Relaxed surfaces of MgGa7Ir8 (Pm-3m)

Miller indices refer to the conventional cell with roughly a = 6.1 Å. A slab's termination, or an adsorbate's site, needn't be the most stable one. Unless it was free, the lattice is the bulk crystal's, which may come from another functional.

A (110) slab (21 Ga, 24 Ir and 3 Mg atoms), relaxed in r2SCAN with the first 16 atoms held:
48
Lattice="6.0522 0 0 0 8.5591 0 0 0 25.0455" pbc="T T F"
Ir 1.532 4.28 11.44
Ir 4.52 4.28 11.44
Ir 1.532 0 11.493
Ir 4.52 0 11.493
Ga 0 2.14 11.466
Ga 3.026 2.14 11.466
Ga 0 6.419 11.466
Ga 3.026 6.419 11.466
Ga 0 0 13.606
Ga 3.026 0 13.606
Ir 1.532 2.113 13.606
Ir 4.52 2.113 13.606
Mg 0 4.28 13.606
Ga 3.026 4.28 13.606
Ir 1.532 6.446 13.606
Ir 4.52 6.446 13.606
Ga 3.026 2.183 6.971
Ga 3.026 6.376 6.971
Ga 0 2.067 7.064
Ga 0 6.493 7.064
Ir 1.585 0 7.25
Ir 4.468 0 7.25
Ir 1.475 4.28 7.297
Ir 4.577 4.28 7.297
Mg 0 0 9.297
Ga 3.026 0 9.297
Ga 0 4.28 9.317
Ga 3.026 4.28 9.271
Ir 1.534 2.166 9.396
Ir 4.518 2.166 9.396
Ir 1.534 6.394 9.396
Ir 4.518 6.394 9.396
Ir 1.508 0 15.696
Ir 4.545 0 15.696
Ga 3.026 2.135 15.741
Ir 1.545 4.28 15.688
Ir 4.507 4.28 15.688
Ga 3.026 6.424 15.741
Ga 0 2.164 15.776
Ga 0 6.395 15.776
Ir 1.556 2.216 17.749
Ir 4.496 2.216 17.749
Ir 1.556 6.343 17.749
Ir 4.496 6.343 17.749
Ga 3.026 0 18.035
Ga 0 4.28 18.089
Ga 3.026 4.28 18.143
Mg 0 0 18.202

A (210) slab (28 Ga, 32 Ir and 4 Mg atoms), relaxed in r2SCAN with the first 24 atoms held:
64
Lattice="6.0522 0 0 0 13.5331 0 0 0 25.1465" pbc="T T F"
Ir 1.532 2.022 10.569
Ir 4.52 2.022 10.569
Ga 0 4.06 11.22
Ga 3.026 4.06 11.22
Mg 0 10.827 11.22
Ga 3.026 10.827 11.22
Ir 1.532 6.098 11.871
Ir 4.52 6.098 11.871
Ir 1.532 12.882 11.905
Ir 4.52 12.882 11.905
Ga 0 1.353 12.573
Ga 3.026 1.353 12.573
Ga 0 8.12 12.573
Ga 3.026 8.12 12.573
Ir 1.532 3.358 13.241
Ir 4.52 3.358 13.241
Ir 1.532 10.141 13.275
Ir 4.52 10.141 13.275
Mg 0 5.413 13.927
Ga 3.026 5.413 13.927
Ga 0 12.18 13.927
Ga 3.026 12.18 13.927
Ir 1.532 0.685 14.578
Ir 4.52 0.685 14.578
Ga 0 5.64 7.418
Ga 0 12.468 7.37
Ir 1.689 0.622 8.049
Ir 4.363 0.622 8.049
Ir 1.553 7.518 8.046
Ir 4.499 7.518 8.046
Mg 0 2.674 8.187
Ga 3.026 9.571 8.248
Ga 3.026 2.821 8.332
Ga 0 9.46 8.41
Ir 1.525 11.388 9.128
Ir 4.527 11.388 9.128
Ir 1.524 4.679 9.224
Ir 4.528 4.679 9.224
Ga 3.026 6.673 9.826
Ga 0 0 9.88
Ga 0 6.786 9.917
Ga 3.026 13.367 9.918
Ir 1.547 8.778 10.606
Ir 4.506 8.778 10.606
Ir 1.533 7.469 14.544
Ir 4.519 7.469 14.544
Ga 3.026 2.74 15.235
Ga 0 2.876 15.291
Ga 3.026 9.469 15.256
Ga 0 9.606 15.303
Ir 1.562 11.577 15.921
Ir 4.49 11.577 15.921
Ir 1.562 4.862 16.003
Ir 4.49 4.862 16.003
Ga 3.026 0.065 16.803
Ga 0 6.684 16.75
Ga 3.026 6.81 16.848
Ir 1.467 2.057 17.082
Ir 4.586 2.057 17.082
Ir 1.452 8.748 17.101
Ir 4.6 8.748 17.101
Mg 0 13.37 17.073
Ga 3.026 3.835 17.841
Ga 3.026 10.593 17.768

A (100) slab (14 Ga, 16 Ir and 2 Mg atoms), relaxed in r2SCAN with the first 12 atoms held:
32
Lattice="6.0522 0 0 0 6.0522 0 0 0 26.4244" pbc="T T F"
Ir 1.532 1.532 11.718
Ir 4.52 1.532 11.718
Ir 1.532 4.52 11.718
Ir 4.52 4.52 11.718
Ga 0 0 13.212
Ga 3.026 0 13.212
Ga 0 3.026 13.212
Ga 3.026 3.026 13.212
Ir 1.532 1.532 14.706
Ir 4.52 1.532 14.706
Ir 1.532 4.52 14.706
Ir 4.52 4.52 14.706
Ga 3.026 0 7.386
Ga 0 3.026 7.386
Ir 1.539 1.539 8.695
Ir 4.513 1.539 8.695
Ir 1.539 4.513 8.695
Ir 4.513 4.513 8.695
Ga 3.026 3.026 10.04
Mg 0 0 10.093
Ga 3.026 0 10.182
Ga 0 3.026 10.182
Mg 0 0 16.214
Ga 3.026 3.026 16.229
Ga 3.026 0 16.407
Ga 0 3.026 16.407
Ir 1.539 1.539 17.732
Ir 4.513 1.539 17.732
Ir 1.539 4.513 17.732
Ir 4.513 4.513 17.732
Ga 0 0 18.977
Ga 3.026 3.026 19.098

A (211) slab (35 Ga, 40 Ir and 5 Mg atoms), relaxed in r2SCAN with the first 24 atoms held:
80
Lattice="8.5591 0 0 0 10.4827 0 0 0 26.7048" pbc="T T F"
Ir 0 0.841 12.102
Ir 4.28 0.884 12.071
Mg 0 3.494 12.102
Ga 4.28 3.494 12.102
Ir 0 6.148 12.102
Ir 4.28 6.104 12.132
Ga 0 8.736 12.102
Ga 4.28 8.736 12.102
Ga 2.14 1.747 13.337
Ga 6.419 1.747 13.337
Ga 2.14 6.988 13.337
Ga 6.419 6.988 13.337
Ir 2.113 9.598 13.322
Ir 6.446 9.598 13.322
Ir 2.166 4.379 13.352
Ir 6.393 4.379 13.352
Ir 0 7.873 14.542
Ga 0 0 14.572
Mg 4.28 0 14.572
Ir 0 2.61 14.603
Ir 4.28 2.653 14.572
Ga 0 5.241 14.572
Ga 4.28 5.241 14.572
Ir 4.28 7.829 14.572
Ga 0 5.2 7.144
Mg 0 10.417 7.055
Ir 0 2.706 7.497
Ir 0 7.754 7.496
Ga 2.283 3.477 8.216
Ga 6.276 3.477 8.216
Ga 2.215 8.733 8.264
Ga 6.344 8.733 8.264
Ir 2.056 0.872 8.538
Ir 6.503 0.872 8.538
Ir 2.009 6.018 8.489
Ir 6.55 6.018 8.489
Ga 4.28 1.737 9.236
Mg 4.28 6.979 9.352
Ir 4.28 4.27 9.607
Ir 4.28 9.641 9.596
Ga 0 1.739 9.744
Ir 0 4.341 9.738
Ir 0 9.564 9.742
Ga 0 6.953 9.75
Ga 2.164 5.207 10.849
Ga 6.395 5.207 10.849
Ir 2.204 2.608 10.904
Ir 6.355 2.608 10.904
Ir 2.166 7.866 10.909
Ir 6.393 7.866 10.909
Ga 2.167 10.463 10.861
Ga 6.392 10.463 10.861
Ir 2.134 0.892 15.794
Ir 6.425 0.892 15.794
Ga 2.163 3.521 15.809
Ga 6.396 3.521 15.809
Ir 2.2 6.112 15.759
Ir 6.36 6.112 15.759
Ga 2.174 8.768 15.824
Ga 6.385 8.768 15.824
Ir 0 4.389 16.917
Ir 0 9.674 16.911
Ga 0 1.791 16.99
Mg 0 7.025 16.966
Ir 4.28 4.4 17.08
Ir 4.28 9.639 17.161
Ga 4.28 1.726 17.255
Ga 4.28 6.969 17.345
Ir 2.106 2.678 18.145
Ir 6.453 2.678 18.145
Ir 2.137 7.943 18.176
Ir 6.422 7.943 18.176
Ga 2.229 5.298 18.405
Ga 6.33 5.298 18.405
Ga 2.273 0.052 18.495
Ga 6.286 0.052 18.495
Ir 0 0.814 19.206
Ir 0 5.999 19.247
Ga 0 3.432 19.447
Ga 0 8.66 19.37
